Relaxed crystal structures

Zn3GaN3 (P63/mmc), relaxed in r2SCAN:
{"group": "P6_3/mmc", "cell": {"a": 3.402, "c": 17.27}, "sites": [["Zn", "2a", 0, 0, 0], ["Zn", "4f", "1/3", "2/3", 0.1211], ["Ga", "2b", 0, 0, 0.25], ["N", "2c", "1/3", "2/3", 0.25], ["N", "4e", 0, 0, 0.1064]]}

Zn3GaN3 (P2/m), relaxed in r2SCAN:
{"group": "P2/m", "cell": {"a": 5.76, "b": 3.298, "c": 8.769, "beta": 102.51}, "sites": [["N", "1a", 0, 0, 0], ["N", "1e", 0.5, 0.5, 0], ["Zn", "2n", 0.1993, 0.5, 0.108], ["Zn", "2m", 0.7075, 0, 0.1138], ["N", "2n", 0.2724, 0.5, 0.3401], ["N", "2m", 0.7984, 0, 0.3572], ["Ga", "2m", 0.1391, 0, 0.3916], ["Zn", "2n", 0.615, 0.5, 0.3589]]}

Zn3GaN3 (P21/c), relaxed in r2SCAN:
{"group": "P2_1/c", "cell": {"a": 8.773, "b": 6.635, "c": 5.723, "beta": 102.65}, "sites": [["Ga", "4e", 0.3953, 0.1349, 0.8775], ["Zn", "4e", 0.3517, 0.6151, 0.8719], ["N", "4e", 0.3588, 0.8831, 0.0268], ["N", "4e", 0.3356, 0.3625, 0.0384], ["Zn", "4e", 0.1173, 0.8847, 0.9494], ["Zn", "4e", 0.1037, 0.3634, 0.959], ["N", "4e", -0.0116, 0.1235, 0.7504]]}

Zn3GaN3 (P21/c), relaxed in r2SCAN:
{"group": "P2_1/c", "cell": {"a": 8.628, "b": 6.613, "c": 5.705, "beta": 90.22}, "sites": [["Ga", "4e", 0.3925, 0.1329, 0.9114], ["Zn", "4e", 0.3603, 0.6166, 0.9212], ["N", "4e", 0.3592, 0.8826, 0.0754], ["N", "4e", 0.3368, 0.3638, 0.0897], ["Zn", "4e", 0.117, 0.8793, 0.0801], ["Zn", "4e", 0.1051, 0.3692, 0.087], ["N", "4e", -0.0064, 0.1238, 0.2485]]}

Zn3GaN3 (P212121), relaxed in r2SCAN:
{"group": "P2_12_12_1", "cell": {"a": 10.387, "b": 6.47, "c": 4.83}, "sites": [["Ga", "4a", 0.1806, 0.1199, 0.5239], ["Zn", "4a", 0.1884, 0.6258, 0.5254], ["Zn", "4a", 0.9616, 0.3793, 0.4863], ["Zn", "4a", 0.9483, 0.866, 0.5136], ["N", "4a", 0.0107, 0.1199, 0.7335], ["N", "4a", 0.3231, 0.1213, 0.7872], ["N", "4a", 0.3357, 0.6315, 0.8064]]}

Zn3GaN3 (Pmn21), relaxed in r2SCAN:
{"group": "Pmn2_1", "cell": {"a": 3.223, "b": 4.838, "c": 10.357}, "sites": [["Ga", "2a", 0, 0.5402, 0.181], ["Zn", "2a", 0, 0.9832, 0.8073], ["Zn", "2a", 0, 0.4706, 0.4493], ["Zn", "2a", 0, -0.0295, 0.5352], ["N", "2a", 0, 0.7568, 0.0149], ["N", "2a", 0, 0.783, 0.3326], ["N", "2a", 0, 0.6858, 0.6717]]}

Zn3GaN3 (Pnma), relaxed in r2SCAN:
{"group": "Pnma", "cell": {"a": 9.56, "b": 3.267, "c": 10.338}, "sites": [["Ga", "4c", 0.7702, 0.25, 0.251], ["Zn", "4c", 0.7378, 0.25, 0.5327], ["Zn", "4c", 0.9692, 0.25, 0.8888], ["Zn", "4c", 0.0058, 0.25, 0.6138], ["N", "4c", 0.8878, 0.25, 0.0857], ["N", "4c", 0.8835, 0.25, 0.4044], ["N", "4c", 0.8414, 0.25, 0.7355]]}

Zn3GaN3 (Cmc21), relaxed in r2SCAN:
{"group": "Cmc2_1", "cell": {"a": 3.294, "b": 17.695, "c": 11.071}, "sites": [["N", "4a", 0, 0.6724, 0.022], ["N", "4a", 0, 0.3301, 1.0122], ["N", "4a", 0, -0.007, -0.0179], ["Ga", "4a", 0, 0.7749, 0.9512], ["Zn", "4a", 0, 0.4224, 0.9092], ["Zn", "4a", 0, 0.1351, 0.9388], ["Zn", "4a", 0, 0.9038, 0.092], ["Zn", "4a", 0, 0.5414, 0.0612], ["N", "4a", 0, 0.2158, 0.2733], ["N", "4a", 0, 0.885, 0.2633], ["N", "4a", 0, 0.5613, 0.2356], ["Ga", "4a", 0, 0.6725, 0.2027], ["Zn", "4a", 0, 0.3232, 0.227], ["Zn", "4a", 0, -0.002, 0.2777]]}

Zn3GaN3 (P21/c), relaxed in r2SCAN:
{"group": "P2_1/c", "cell": {"a": 6.546, "b": 10.334, "c": 9.58, "beta": 90.09}, "sites": [["Zn", "4e", 0.1249, 0.2545, 0.7658], ["Ga", "4e", 0.6295, 0.2454, 0.761], ["Zn", "4e", 0.1142, 0.5279, 0.7291], ["Zn", "4e", 0.6333, 0.5381, 0.7438], ["Zn", "4e", 0.1253, 0.89, 0.9712], ["Zn", "4e", 0.6243, 0.8925, 0.9701], ["Ga", "4e", 0.1312, 0.6052, 1.0015], ["Zn", "4e", 0.6185, 0.6282, 0.0149], ["N", "4e", 0.1284, 0.0792, 0.8902], ["N", "4e", 0.6248, 0.0822, 0.8795], ["N", "4e", 0.1203, 0.4221, 0.898], ["N", "4e", 0.6351, 0.3971, 0.8799], ["N", "4e", 0.1284, 0.7324, 0.8545], ["N", "4e", 0.6183, 0.7375, 0.8467]]}

Zn3GaN3 (Pca21), relaxed in r2SCAN:
{"group": "Pca2_1", "cell": {"a": 6.754, "b": 8.918, "c": 5.826}, "sites": [["Ga", "4a", 0.1285, 0.2317, 0.167], ["Zn", "4a", 0.6219, 0.2344, 0.1657], ["N", "4a", 0.1256, 0.0115, 0.1665], ["Zn", "4a", 0.8747, 0.008, -0.0001], ["N", "4a", 0.8844, 0.2922, 0.0095], ["N", "4a", 0.3651, 0.2975, 0.9916], ["Zn", "4a", 0.8745, 0.4965, 0.9999]]}

Zn3GaN3 (C2/c), relaxed in r2SCAN:
{"group": "C2/c", "cell": {"a": 17.56, "b": 6.636, "c": 5.729, "beta": 102.81}, "sites": [["Ga", "8f", 0.196, 0.883, 0.8766], ["Zn", "8f", 0.1794, 0.3665, 0.8724], ["N", "8f", 0.1791, 0.6326, 0.0268], ["N", "8f", 0.1692, 0.1142, 0.0369], ["Zn", "8f", 0.0576, 0.6253, 0.9512], ["Zn", "8f", 0.0533, 0.1232, 0.9563], ["N", "4e", 0, 0.1305, 0.25], ["N", "4e", 0, 0.6225, 0.25]]}

Zn3GaN3 (P-6m2), relaxed in r2SCAN:
{"group": "P-6m2", "cell": {"a": 3.312, "c": 85.251}, "sites": [["N", "1a", 0, 0, 0], ["Zn", "1c", "1/3", "2/3", 0], ["Ga", "2g", 0, 0, 0.0245], ["N", "2h", "1/3", "2/3", 0.0304], ["Ga", "2h", "1/3", "2/3", 0.0542], ["N", "2g", 0, 0, 0.06], ["Ga", "2g", 0, 0, 0.0838], ["N", "2h", "1/3", "2/3", 0.0896], ["Ga", "2h", "1/3", "2/3", 0.1133], ["N", "2g", 0, 0, 0.1191], ["Ga", "2g", 0, 0, 0.1428], ["N", "2h", "1/3", "2/3", 0.1486], ["Zn", "2h", "1/3", "2/3", 0.172], ["N", "2g", 0, 0, 0.1836], ["Zn", "2i", "2/3", "1/3", 0.1943], ["N", "2i", "2/3", "1/3", 0.2186], ["Zn", "2g", 0, 0, 0.2181], ["Zn", "2i", "2/3", "1/3", 0.2424], ["N", "2g", 0, 0, 0.2538], ["Zn", "2h", "1/3", "2/3", 0.2649], ["N", "2h", "1/3", "2/3", 0.2889], ["Zn", "2g", 0, 0, 0.2887], ["Zn", "2h", "1/3", "2/3", 0.3128], ["N", "2g", 0, 0, 0.3241], ["Zn", "2i", "2/3", "1/3", 0.3353], ["N", "2i", "2/3", "1/3", 0.3593], ["Zn", "2g", 0, 0, 0.3592], ["Zn", "2i", "2/3", "1/3", 0.3832], ["N", "2g", 0, 0, 0.3945], ["Zn", "2h", "1/3", "2/3", 0.4057], ["N", "2h", "1/3", "2/3", 0.4296], ["Zn", "2g", 0, 0, 0.4296], ["Zn", "2h", "1/3", "2/3", 0.4536], ["N", "2g", 0, 0, 0.4648], ["Zn", "2i", "2/3", "1/3", 0.476], ["N", "1f", "2/3", "1/3", 0.5], ["Zn", "1b", 0, 0, 0.5]]}

Zn3GaN3 (P21/m), relaxed in r2SCAN:
{"group": "P2_1/m", "cell": {"a": 5.71, "b": 9.968, "c": 8.753, "beta": 102.8}, "sites": [["Zn", "2e", 0.0352, 0.25, 0.3967], ["Zn", "2e", 0.4368, 0.25, 0.6204], ["Zn", "2e", 0.8608, 0.25, 0.8333], ["Zn", "4f", 0.0452, 0.5736, 0.3818], ["Zn", "4f", 0.3769, 0.0721, 0.8563], ["Zn", "4f", 0.4574, 0.5927, 0.6027], ["Ga", "2e", 0.6125, 0.25, 0.0971], ["Ga", "4f", 0.12, 0.0931, 0.1043], ["N", "2e", 0.5279, 0.25, 0.8604], ["N", "2e", 0.7559, 0.25, 0.5256], ["N", "2e", 0.9611, 0.25, 0.1632], ["N", "4f", 0.0302, 0.0743, 0.8602], ["N", "4f", 0.247, 0.083, 0.5077], ["N", "4f", 0.4617, 0.0958, 0.1654]]}
